Relaxed structures from a DFT study of the hcp Ru(0001) / fcc Ir(111) junction

They can include metastable forms and reference structures, such as a clean host or a free molecule. Learned potentials proposed many of the starting structures, and made any amorphous part.

The stack (Ir40Ru40), relaxed in r2SCAN under constraints:
80
Lattice="7.1742 0 0 -1.0249 7.1006 0 0 0 33" pbc="T T F"
Ru 5.637 0.296 6.5
Ru 1.025 1.183 6.5
Ru 3.587 2.071 6.5
Ru 6.149 2.959 6.5
Ru 1.537 3.846 6.5
Ru 4.1 4.734 6.5
Ru -0.512 5.621 6.5
Ru 2.05 6.509 6.5
Ru 0 0 8.628
Ru 2.562 0.888 8.628
Ru 5.124 1.775 8.628
Ru 0.512 2.663 8.628
Ru 3.075 3.55 8.628
Ru 5.637 4.438 8.628
Ru 1.025 5.325 8.628
Ru 3.587 6.213 8.628
Ru 5.641 0.297 10.749
Ru 3.587 2.075 10.749
Ru 4.102 4.735 10.747
Ru 2.047 6.509 10.749
Ru 1.024 1.183 10.751
Ru 6.151 2.96 10.75
Ru 1.535 3.847 10.751
Ru -0.511 5.622 10.752
Ru 0.001 0.003 12.885
Ru 2.557 0.889 12.871
Ru 5.13 1.781 12.873
Ru 0.504 2.663 12.884
Ru 3.078 3.554 12.87
Ru 5.636 4.44 12.887
Ru 1.017 5.328 12.875
Ru 3.591 6.21 12.87
Ir 5.648 0.299 15.028
Ru 1.013 1.187 15.024
Ir 3.588 2.078 15.022
Ru 6.151 2.964 15.026
Ir 1.525 3.847 15.027
Ru 4.108 4.733 15.014
Ru -0.515 5.622 15.024
Ir 2.039 6.506 15.023
Ru 0.007 0.018 17.191
Ir 2.536 0.887 17.208
Ru 5.154 1.783 17.202
Ru 0.487 2.654 17.193
Ir 3.069 3.554 17.207
Ir 5.655 4.44 17.187
Ru 0.996 5.328 17.203
Ir 3.596 6.22 17.208
Ir 4.103 0.597 19.423
Ir 6.661 1.485 19.401
Ir 2.044 2.367 19.419
Ir 4.613 3.25 19.416
Ir 0.006 4.146 19.411
Ir 2.56 5.033 19.414
Ir 5.126 5.924 19.421
Ir 0.508 6.804 19.406
Ir 1.535 3.848 21.649
Ir 5.637 0.296 21.653
Ir 1.026 1.187 21.657
Ir 3.59 2.072 21.652
Ir 6.149 2.96 21.655
Ir 4.1 4.736 21.659
Ir -0.513 5.625 21.651
Ir 2.049 6.508 21.656
Ir 0.001 0.002 23.852
Ir 2.563 0.889 23.852
Ir 5.125 1.777 23.852
Ir 0.513 2.664 23.852
Ir 3.075 3.552 23.852
Ir 5.638 4.44 23.852
Ir 1.026 5.327 23.852
Ir 3.588 6.215 23.852
Ir 4.1 0.593 26.075
Ir 6.663 1.481 26.075
Ir 2.051 2.369 26.075
Ir 4.613 3.256 26.075
Ir 0.001 4.144 26.075
Ir 2.563 5.031 26.075
Ir 5.125 5.919 26.075
Ir 0.513 6.806 26.075

The stack (Ir40Ru40), relaxed in r2SCAN under constraints:
80
Lattice="7.1742 0 0 -1.0249 7.1006 0 0 0 33" pbc="T T F"
Ru 5.637 0.296 6.5
Ru 1.025 1.183 6.5
Ru 3.587 2.071 6.5
Ru 6.149 2.959 6.5
Ru 1.537 3.846 6.5
Ru 4.1 4.734 6.5
Ru -0.512 5.621 6.5
Ru 2.05 6.509 6.5
Ru 0 0 8.628
Ru 2.562 0.888 8.628
Ru 5.124 1.775 8.628
Ru 0.512 2.663 8.628
Ru 3.075 3.55 8.628
Ru 5.637 4.438 8.628
Ru 1.025 5.325 8.628
Ru 3.587 6.213 8.628
Ru 5.637 0.298 10.749
Ru 1.024 1.184 10.749
Ru 3.588 2.07 10.748
Ru 4.098 4.735 10.749
Ru 6.152 2.959 10.752
Ru 1.536 3.848 10.752
Ru -0.511 5.619 10.75
Ru 2.051 6.509 10.751
Ru 7.168 0.005 12.872
Ru 2.563 0.885 12.871
Ru 5.127 1.773 12.882
Ru 0.507 2.668 12.885
Ru 3.073 3.552 12.872
Ru 5.639 4.435 12.876
Ru 1.026 5.322 12.884
Ru 3.582 6.218 12.879
Ru 5.633 0.299 15.021
Ir 1.016 1.189 15.022
Ir 3.59 2.068 15.024
Ru 6.148 2.959 15.032
Ru 1.531 3.849 15.025
Ir 4.094 4.738 15.022
Ir -0.51 5.615 15.028
Ru 2.047 6.507 15.019
Ir 7.162 0.005 17.207
Ir 2.558 0.885 17.208
Ru 5.143 1.791 17.192
Ru 0.485 2.687 17.19
Ir 3.065 3.553 17.209
Ru 5.656 4.416 17.202
Ru 1.011 5.303 17.193
Ir 3.582 6.218 17.198
Ir 4.1 0.594 19.415
Ir 6.658 1.481 19.408
Ir 2.045 2.369 19.422
Ir 4.618 3.254 19.412
Ir -0.004 4.14 19.398
Ir 2.556 5.027 19.416
Ir 5.127 5.913 19.422
Ir 0.514 6.802 19.42
Ir 5.634 0.295 21.656
Ir 1.025 1.184 21.658
Ir 3.587 2.067 21.657
Ir 6.148 2.956 21.651
Ir 1.538 3.844 21.653
Ir 4.102 4.733 21.657
Ir -0.514 5.621 21.654
Ir 2.047 6.505 21.653
Ir 2.563 0.886 23.854
Ir 5.125 1.774 23.854
Ir 0.513 2.661 23.854
Ir 3.075 3.549 23.854
Ir 5.637 4.437 23.854
Ir 1.025 5.324 23.854
Ir 3.587 6.212 23.854
Ir -1.025 7.099 23.854
Ir 4.1 0.59 26.077
Ir 6.662 1.478 26.077
Ir 2.05 2.366 26.077
Ir 4.612 3.253 26.077
Ir 0 4.141 26.077
Ir 2.563 5.028 26.077
Ir 5.125 5.916 26.077
Ir 0.513 6.803 26.077

The stack (Ir40Ru40), relaxed in r2SCAN under constraints:
80
Lattice="7.1742 0 0 -1.0249 7.1006 0 0 0 33" pbc="T T F"
Ru 5.637 0.296 6.5
Ru 1.025 1.183 6.5
Ru 3.587 2.071 6.5
Ru 6.149 2.959 6.5
Ru 1.537 3.846 6.5
Ru 4.1 4.734 6.5
Ru -0.512 5.621 6.5
Ru 2.05 6.509 6.5
Ru 0 0 8.628
Ru 2.562 0.888 8.628
Ru 5.124 1.775 8.628
Ru 0.512 2.663 8.628
Ru 3.075 3.55 8.628
Ru 5.637 4.438 8.628
Ru 1.025 5.325 8.628
Ru 3.587 6.213 8.628
Ru 1.027 1.181 10.749
Ru 6.15 2.959 10.747
Ru 4.1 4.734 10.747
Ru 2.047 6.511 10.749
Ru 5.635 0.297 10.751
Ru 3.587 2.07 10.753
Ru 1.539 3.845 10.751
Ru -0.509 5.625 10.751
Ru 0.007 -0.001 12.883
Ru 2.558 0.885 12.891
Ru 5.121 1.775 12.874
Ru 0.514 2.659 12.871
Ru 3.074 3.548 12.874
Ru 5.638 4.441 12.871
Ru 1.022 5.333 12.883
Ru 3.582 6.216 12.871
Ir 5.635 0.298 15.027
Ru 1.029 1.177 15.019
Ru 3.581 2.067 15.024
Ir 6.149 2.954 15.022
Ir 1.536 3.847 15.027
Ir 4.092 4.735 15.022
Ru -0.507 5.63 15.025
Ru 2.04 6.514 15.019
Ir 2.556 0.885 17.186
Ru 5.113 1.777 17.204
Ir 0.515 2.656 17.209
Ru 3.074 3.543 17.204
Ir 5.639 4.445 17.209
Ru 1.016 5.341 17.192
Ir 3.576 6.218 17.209
Ru -1.013 7.099 17.192
Ir 4.106 0.595 19.416
Ir 6.662 1.478 19.414
Ir 2.052 2.373 19.416
Ir 4.607 3.249 19.411
Ir 0 4.146 19.419
Ir 2.561 5.029 19.414
Ir 5.128 5.918 19.419
Ir 0.509 6.801 19.411
Ir 3.587 2.07 21.649
Ir -0.512 5.621 21.649
Ir 5.636 0.295 21.65
Ir 1.024 1.182 21.661
Ir 6.15 2.957 21.661
Ir 1.538 3.845 21.65
Ir 4.099 4.734 21.661
Ir 2.049 6.508 21.661
Ir 2.563 0.886 23.854
Ir 5.125 1.774 23.854
Ir 0.513 2.661 23.854
Ir 3.075 3.549 23.854
Ir 5.637 4.437 23.854
Ir 1.025 5.324 23.854
Ir 3.587 6.212 23.854
Ir -1.025 7.099 23.854
Ir 4.1 0.59 26.077
Ir 6.662 1.478 26.077
Ir 2.05 2.366 26.077
Ir 4.612 3.253 26.077
Ir 0 4.141 26.077
Ir 2.563 5.028 26.077
Ir 5.125 5.916 26.077
Ir 0.513 6.803 26.077
